Relaxed surfaces of TeSe3Cd4 (P-43m)

Miller indices refer to the conventional cell with roughly a = 6.2 Å. A slab's termination, or an adsorbate's site, needn't be the most stable one. Unless it was free, the lattice is the bulk crystal's, which may come from another functional.

A (110) slab (12 Cd, 9 Se and 3 Te atoms), relaxed in r2SCAN+rVV10 with the first 8 atoms held:
24
Lattice="6.2059 0 0 0 8.7765 0 0 0 25.4284" pbc="T T F"
Cd 1.606 4.388 11.578
Cd 1.606 0 11.734
Se 3.103 2.194 11.656
Se 3.103 6.582 11.656
Se 0 0 13.85
Cd 4.599 2.116 13.85
Te 0 4.388 13.85
Cd 4.599 6.66 13.85
Se 3.228 2.267 7.12
Se 3.228 6.51 7.12
Cd 2.142 0 7.718
Cd 1.909 4.388 7.802
Cd 4.544 2.27 9.396
Cd 4.544 6.507 9.396
Te 6.19 0 9.451
Se 6.156 4.388 9.502
Se 3.034 2.166 15.989
Se 3.034 6.61 15.989
Cd 1.458 0 16.12
Cd 1.567 4.388 16.208
Cd 5.031 2.237 17.648
Cd 5.031 6.539 17.648
Se 0.065 4.388 18.362
Te 0.127 0 18.578

A (100) slab (12 Cd, 9 Se and 3 Te atoms), relaxed in r2SCAN+rVV10 with the first 14 atoms held:
24
Lattice="6.2059 0 0 0 6.2059 0 0 0 32.9977" pbc="T T F"
Te 0 0 11.789
Se 3.103 3.103 11.789
Cd 1.606 1.606 13.396
Cd 4.599 4.599 13.396
Se 3.103 0 14.892
Se 0 3.103 14.892
Cd 4.599 1.606 16.389
Cd 1.606 4.599 16.389
Te 0 0 17.995
Se 3.103 3.103 17.995
Cd 1.606 1.606 19.602
Cd 4.599 4.599 19.602
Se 3.103 0 21.098
Se 0 3.103 21.098
Cd 4.719 4.719 8.513
Se 2.922 0.181 8.618
Se 0.181 2.922 8.618
Cd 4.592 1.619 10.159
Cd 1.619 4.592 10.159
Cd 4.667 1.543 22.612
Cd 1.543 4.667 22.612
Se 3.33 3.33 24.101
Cd 1.604 1.604 24.374
Te 5.955 5.955 24.417

A (331) slab (32 Cd, 24 Se and 8 Te atoms), relaxed in r2SCAN+rVV10 with the first 27 atoms held:
64
Lattice="8.7765 0 0 4.3882 19.1279 0 0 0 24.7651" pbc="T T F"
Cd 2.272 2.463 10.088
Cd 6.505 2.463 10.088
Cd 4.388 12.116 10.189
Se 4.388 4.027 10.456
Te 8.776 4.027 10.456
Se 6.582 13.591 10.456
Se 10.971 13.591 10.456
Cd 2.272 8.504 11.512
Cd 6.505 8.504 11.512
Cd 8.776 18.193 11.461
Cd 4.388 18.157 11.613
Se 2.194 0.503 11.88
Se 6.582 0.503 11.88
Se 4.388 10.067 11.88
Te 8.776 10.067 11.88
Cd 4.388 5.105 12.885
Cd 6.505 14.544 12.935
Cd 11.048 14.544 12.935
Cd 8.776 5.069 13.036
Se 2.194 6.544 13.304
Se 6.582 6.544 13.304
Se 4.388 16.108 13.304
Te 8.776 16.108 13.304
Cd 4.388 11.145 14.309
Cd 2.116 1.457 14.359
Cd 6.66 1.457 14.359
Cd 8.776 11.11 14.46
Se 8.776 11.38 7.448
Te 4.388 11.569 7.363
Se 2.273 1.907 7.47
Se 6.504 1.907 7.47
Cd 4.388 0.503 7.831
Cd 8.776 0.786 7.806
Cd 6.609 10.094 7.891
Cd 10.944 10.094 7.891
Te 4.388 17.286 8.752
Se 2.246 7.661 8.861
Se 6.53 7.661 8.861
Se 8.776 17.231 8.854
Cd 4.388 6.231 9.222
Cd 8.776 6.441 9.261
Cd 6.639 15.867 9.377
Cd 10.914 15.867 9.377
Cd 8.776 12.129 10.001
Se 8.776 3.017 14.626
Se 6.582 12.585 14.608
Se 10.971 12.585 14.608
Te 4.388 3.033 14.686
Cd 2.144 7.771 15.878
Cd 6.633 7.771 15.878
Cd 4.388 17.294 15.919
Cd 8.776 17.428 16.001
Se 8.776 9.215 16.186
Se 6.536 18.757 16.163
Se 11.017 18.757 16.163
Te 4.388 9.32 16.359
Cd 8.776 4.656 16.687
Cd 6.626 14.231 16.663
Cd 10.927 14.231 16.663
Cd 4.388 4.871 16.809
Se 2.127 5.745 17.602
Se 6.649 5.745 17.602
Se 8.776 15.273 17.559
Te 4.388 15.223 17.843

A (110) slab (24 Cd, 18 Se and 6 Te atoms), relaxed in r2SCAN+rVV10:
48
Lattice="8.7765 0 0 0 12.4118 0 0 0 27.7002" pbc="T T F"
Se 2.271 9.249 7.168
Se 6.506 9.249 7.168
Cd 0 10.178 7.816
Cd 4.388 10.449 7.936
Te 0 5.969 9.079
Se 4.388 6.102 9.218
Te 0 0.204 9.29
Cd 2.248 7.6 9.29
Cd 6.529 7.6 9.29
Se 4.388 0.129 9.552
Cd 2.257 1.436 10.267
Cd 6.519 1.436 10.267
Se 2.145 9.36 11.449
Se 6.631 9.36 11.449
Cd 4.388 4.898 11.466
Cd 0 4.924 11.594
Cd 4.388 10.748 11.667
Cd 0 10.931 11.669
Se 2.195 3.368 11.908
Se 6.581 3.368 11.908
Cd 2.098 7.957 13.669
Cd 6.679 7.957 13.669
Se 0 0.119 13.815
Te 4.388 0.133 13.82
Se 0 6.325 13.885
Te 4.388 6.339 13.88
Cd 2.098 1.751 14.031
Cd 6.679 1.751 14.031
Se 2.195 9.574 15.792
Se 6.581 9.574 15.792
Cd 4.388 4.543 16.033
Cd 0 4.725 16.031
Cd 0 11.13 16.106
Cd 4.388 11.104 16.234
Se 2.145 3.154 16.251
Se 6.631 3.154 16.251
Cd 2.257 7.642 17.434
Cd 6.519 7.642 17.434
Se 4.388 6.335 18.148
Cd 2.248 1.394 18.41
Cd 6.529 1.394 18.41
Te 0 6.41 18.41
Se 4.388 12.308 18.482
Te 0 12.175 18.621
Cd 4.388 4.243 19.764
Cd 0 3.972 19.884
Se 2.271 3.044 20.532
Se 6.506 3.044 20.532
